Relaxed surfaces of Nd4Se5Te (I-4)

Miller indices refer to the conventional cell with roughly a = 9.1 Å, c = 27.1 Å. A slab's termination, or an adsorbate's site, needn't be the most stable one. Unless it was free, the lattice is the bulk crystal's, which may come from another functional.

A (116) slab (48 Nd, 60 Se and 12 Te atoms), relaxed in r2SCAN with the first 51 atoms held:
120
Lattice="12.814 0 0 0 23.5207 0 0 0 26.615" pbc="T T F"
Se 4.825 13.291 11.206
Se 4.773 21.148 11.227
Se 4.827 5.447 11.334
Te 11.209 9.363 11.328
Se 11.209 17.174 11.331
Te 7.018 2.839 11.47
Se 9 6.77 11.453
Se 8.921 14.61 11.546
Se 6.993 18.528 11.481
Se 8.923 22.508 11.538
Se 7.121 10.795 11.623
Se 1.611 0.329 11.935
Se 1.58 4.449 12.038
Te 1.605 8.364 12.033
Se 1.582 12.167 11.999
Se 1.605 16.217 12.006
Se 1.634 20.022 12.022
Nd 11.95 22.203 12.412
Nd 3.755 2.607 12.484
Nd 4.072 10.506 12.51
Nd 3.971 18.114 12.517
Nd 11.983 6.296 12.64
Nd 12.144 14.355 12.575
Te 5.796 0.216 13.32
Se 10.221 4.116 13.324
Nd 7.238 5.394 13.276
Se 5.821 15.904 13.331
Nd 8.843 17.019 13.29
Nd 9.059 1.249 13.442
Se 10.3 12.044 13.355
Se 10.298 19.858 13.407
Nd 7.271 20.783 13.414
Se 5.693 8.161 13.48
Nd 8.742 9.095 13.506
Nd 7.077 13.1 13.46
Nd 0 18.2 13.801
Nd 3.204 22.131 13.817
Nd 3.204 6.545 13.951
Nd 0 10.476 13.966
Se 4.796 19.781 14.805
Se 11.232 8.055 14.899
Se 11.18 15.912 14.92
Se 11.234 0.211 15.027
Te 4.802 4.127 15.021
Se 4.802 11.939 15.024
Se 2.593 1.534 15.145
Se 2.514 9.374 15.238
Se 0.586 13.292 15.174
Se 2.516 17.272 15.231
Te 0.611 21.124 15.162
Se 0.714 5.559 15.315
Se 0.191 0.591 7.883
Se 3.001 4.448 7.9
Se 2.865 12.356 8.01
Se 0.215 16.251 8.001
Se 2.971 20.076 8.003
Se 7.962 5.51 8.193
Se 8.287 10.028 8.232
Te 7.776 13.686 8.169
Se 7.607 21.65 8.204
Se 8.189 1.818 8.385
Se 7.924 17.418 8.365
Nd 5.68 3.825 8.822
Nd 9.59 7.695 8.881
Nd 5.849 19.496 8.927
Nd 10.269 23.223 8.87
Nd 5.618 11.552 8.987
Nd 10.269 15.802 8.992
Te 12.195 5.607 9.282
Nd 1.993 22.276 9.432
Se 3.943 1.435 9.625
Nd 1.069 2.628 9.581
Se 3.831 9.254 9.616
Nd 2.133 14.602 9.626
Se 3.925 17.057 9.598
Nd 1.056 18.419 9.591
Nd 1.18 10.725 9.668
Se 12.023 13.244 9.696
Se 12.101 21.035 9.691
Nd 2.62 6.412 9.838
Nd 9.592 3.868 10.073
Nd 6.485 23.433 10.084
Nd 9.462 11.891 10.204
Nd 6.436 15.727 10.261
Se 11.165 1.506 11.046
Se 8.122 14.581 15.706
Se 7.886 6.835 15.928
Se 8.045 10.877 15.937
Se 8.104 18.545 15.851
Se 7.997 22.641 15.996
Nd 10.59 12.792 16.22
Nd 10.315 20.675 16.219
Nd 10.643 5.22 16.274
Nd 5.57 9.253 16.251
Nd 5.329 1.037 16.407
Te 8.103 3.046 16.412
Nd 5.458 16.907 16.43
Nd 2.488 11.807 16.932
Nd 0.825 15.576 16.926
Nd 0.842 0.045 16.988
Nd 2.216 3.815 17.028
Nd 0.555 7.902 17.104
Se 12.489 10.638 17.15
Nd 2.684 19.58 17.054
Se 3.567 22.407 17.2
Se 3.649 6.75 17.29
Nd 9.988 0.853 17.449
Nd 6.153 13.059 17.511
Se 3.56 14.451 17.486
Nd 9.565 16.431 17.461
Te 12.229 18.401 17.486
Se 12.377 2.654 17.599
Nd 6.016 5.161 17.555
Se 11.416 14.428 18.426
Se 4.688 10.734 18.548
Se 4.53 2.888 18.569
Se 11.631 6.365 18.59
Se 4.368 18.22 18.627
Te 11.492 22.176 18.843
Te 7.063 15.591 19.039

A (125) slab (64 Nd, 80 Se and 16 Te atoms), relaxed in r2SCAN with the first 85 atoms held:
160
Lattice="19.7237 0 0 9.3175 17.3842 0 0 0 30.948" pbc="T T F"
Se 16.85 3.374 11.954
Te 21.421 12.011 11.98
Se 14.935 6.207 12.206
Nd 22.312 6.174 12.253
Se 13.345 17.251 12.302
Nd 6.668 1.63 12.54
Se 0.947 1.369 12.629
Nd 10.413 3.608 12.673
Nd 7.808 13.574 12.692
Nd 15.566 0.418 12.827
Se 4.449 3.641 12.792
Se 19.1 6.894 12.813
Te 9.329 6.852 12.852
Se 13.325 2.41 13.097
Se 17.909 11.036 13.067
Se 15.962 13.962 13.29
Nd 23.25 14.182 13.313
Nd 12.493 7.478 13.461
Se 5.044 7.665 13.45
Nd 11.523 11.535 13.622
Nd 16.505 8.241 13.706
Te 21.669 9.061 13.722
Nd 7.805 9.395 13.72
Nd 19.148 3.655 13.823
Se 10.352 14.52 13.932
Se 20.237 14.552 13.919
Te 25.291 11.511 13.968
Se 9.496 1.303 14.146
Se 14.145 10.026 14.172
Se 7.648 4.237 14.252
Nd 13.379 15.092 14.422
Se 25.748 15.25 14.488
Nd 14.973 4.325 14.616
Nd 2.983 1.884 14.749
Nd 17.772 15.826 14.709
Se 11.847 4.893 14.922
Se 21.615 4.877 14.879
Se 16.981 1.841 15.035
Se 22.761 16.829 14.999
Nd 20.03 11.525 15.072
Te 5.86 0.334 15.226
Se 10.606 9.082 15.2
Se 17.508 5.574 15.548
Se 8.691 11.915 15.452
Nd 16.068 11.882 15.499
Nd 20.148 7.338 15.786
Nd 11.971 1.897 15.938
Se 14.427 7.077 15.875
Nd 23.893 9.316 15.919
Se 17.929 9.349 16.038
Nd 9.322 6.126 16.073
Se 12.856 12.602 16.059
Te 22.809 12.559 16.097
Se 7.081 8.118 16.343
Se 11.665 16.744 16.313
Se 20.125 2.286 16.536
Nd 7.689 2.506 16.559
Nd 25.973 13.186 16.707
Se 18.524 13.373 16.696
Nd 25.003 17.243 16.868
Nd 10.261 13.949 16.952
Te 15.425 14.768 16.968
Nd 21.285 15.103 16.966
Nd 12.905 9.363 17.069
Se 14.514 2.844 17.178
Se 4.675 2.876 17.165
Te 19.048 17.218 17.214
Se 22.976 7.011 17.392
Se 27.625 15.734 17.418
Se 21.128 9.945 17.498
Nd 17.541 3.416 17.668
Se 10.187 3.574 17.734
Nd 8.729 10.033 17.862
Nd 21.935 4.15 17.955
Nd 16.463 7.592 17.995
Se 15.371 10.585 18.125
Se 7.199 5.153 18.245
Se 25.327 10.601 18.168
Se 10.737 7.549 18.281
Nd 13.787 17.233 18.318
Se 24.086 14.79 18.446
Te 19.34 6.042 18.472
Nd 0.507 0.205 18.745
Se 12.854 0.238 18.698
Se 11.264 11.282 18.794
Se 10.607 9.903 7.942
Se 15.587 5.462 8.556
Te 15.919 1.195 9.031
Se 1.411 0.572 9.052
Se 16.879 13.322 9.447
Nd 10.905 12.029 9.694
Nd 25.724 15.422 9.729
Nd 14.223 7.694 9.795
Se 9.002 14.159 9.781
Se 4.12 5.194 9.88
Se 22.026 8.313 10.104
Nd 9.741 8.39 10.113
Nd 18.773 1.672 10.264
Te 11.837 5.603 10.262
Te 8.171 3.34 10.42
Nd 14.368 3.641 10.429
Nd 2.876 2.649 10.545
Nd 17.648 5.848 10.524
Se 16.893 8.672 10.464
Se 6.871 8.576 10.609
Se 20.188 4.306 10.659
Nd 15.205 15.042 10.76
Se 25.185 12.914 10.854
Se 23.341 16.103 11.173
Nd 19.731 9.436 11.324
Se 12.312 9.5 11.271
Nd 10.702 16.049 11.326
Se 12.684 13.603 11.438
Nd 24.039 9.901 11.476
Nd 18.562 13.607 11.65
Nd 6.436 5.671 11.677
Se 17.476 16.544 11.67
Se 27.397 16.604 11.735
Se 9.238 11.064 11.782
Nd 13.907 12.872 19.108
Se 17.089 0.922 19.217
Se 8.177 12.806 19.218
Nd 5.647 7.714 19.26
Se 11.85 15.085 19.331
Se 15.713 5.096 19.392
Nd 17.97 14.836 19.417
Nd 23.045 11.91 19.45
Se 20.659 13.615 19.482
Te 7.079 0.504 19.648
Nd 21.336 8.134 19.654
Se 13.858 8.128 19.785
Se 2.882 1.596 19.87
Nd 5.697 3.356 20.025
Nd 10.073 1.522 20.073
Nd 14.449 2.281 20.128
Nd 9.609 5.455 20.214
Se 18.132 8.632 20.359
Nd 26.156 15.155 20.37
Te 19.532 3.186 20.539
Se 8.211 8.524 20.455
Te 3.61 5.547 20.671
Nd 11.174 9.025 20.84
Se 16.245 12.952 20.787
Se 12.053 3.577 20.928
Se 23.411 9.442 20.927
Nd 22.232 15.615 20.903
Nd 10.327 13.43 20.971
Nd 15.703 9.923 21.196
Nd 17.662 5.763 21.373
Se 8.193 3.422 21.541
Se 8.947 16.13 21.533
Se 19.514 16.428 21.485
Se 24.152 13.456 21.648
Nd 13.784 5.875 21.735
Se 24.496 17.239 21.915
Nd 17.652 1.308 22.039
Te 12.688 11.643 22.076
Se 15.919 3.577 22.528
Se 11.172 6.778 22.462
Se 15.816 7.493 22.929
